Relaxed structures from a DFT study of a free-standing (100) film of 2 cation layers cut from cubic (Fm-3m) HfO2; bare

They can include metastable forms, forms that only their symmetry keeps from distorting, and reference structures, such as a clean host or a free molecule. Many lattices were held, and may come from another functional. Learned potentials proposed many of the starting structures, and made any amorphous part.

A film (4 Hf and 8 O atoms), relaxed in r2SCAN+rVV10:
12
Lattice="5.0398 0 0 0 5.0398 0 0 0 18.5" pbc="T T F"
O 3.793 1.279 7.007
O 1.273 3.799 7.007
Hf 0.013 0.02 7.926
Hf 2.533 2.54 7.926
O 1.277 1.277 8.816
O 3.796 3.797 8.816
O 3.802 1.272 9.684
O 1.281 3.792 9.684
Hf 2.546 0.007 10.574
Hf 0.026 2.527 10.574
O 1.285 1.268 11.493
O 3.805 3.788 11.493

A film (4 Hf and 8 O atoms), relaxed in r2SCAN+rVV10:
12
Lattice="5.0398 0 0 0 5.0398 0 0 0 18.5" pbc="T T F"
O 1.419 1.535 6.984
O 3.939 4.055 6.984
Hf 0.181 0.297 7.889
Hf 2.701 2.817 7.889
O 3.817 1.413 8.758
O 1.297 3.933 8.758
O 1.107 1.223 9.742
O 3.626 3.743 9.742
Hf 4.742 2.338 10.611
Hf 2.222 4.858 10.611
O 3.505 1.1 11.516
O 0.985 3.62 11.516

A film (4 Hf and 8 O atoms), relaxed in r2SCAN+rVV10 with its symmetry held:
12
Lattice="5.0398 0 0 0 5.0398 0 0 0 18.7" pbc="T T F"
O 3.78 1.26 7.002
O 1.26 3.78 7.002
Hf 0 0 8.088
Hf 2.52 2.52 8.088
O 1.26 1.26 9.35
O 3.78 1.26 9.35
O 1.26 3.78 9.35
O 3.78 3.78 9.35
Hf 2.52 0 10.612
Hf 0 2.52 10.612
O 3.78 1.26 11.698
O 1.26 3.78 11.698

A film (4 Hf and 8 O atoms), relaxed in r2SCAN+rVV10:
12
Lattice="5.0398 0 0 0 5.0398 0 0 0 18.9" pbc="T T F"
O 4.196 1.291 6.981
O 2.079 4.137 7.684
Hf 0.316 0.134 8.103
Hf 3.06 2.475 8.216
O 4.804 3.348 8.588
O 1.468 1.373 9.449
O 3.988 0.91 9.45
O 3.17 3.35 10.311
Hf 4.914 2.477 10.684
Hf 2.619 0.135 10.796
O 0.852 4.142 11.214
O 3.775 1.297 11.919
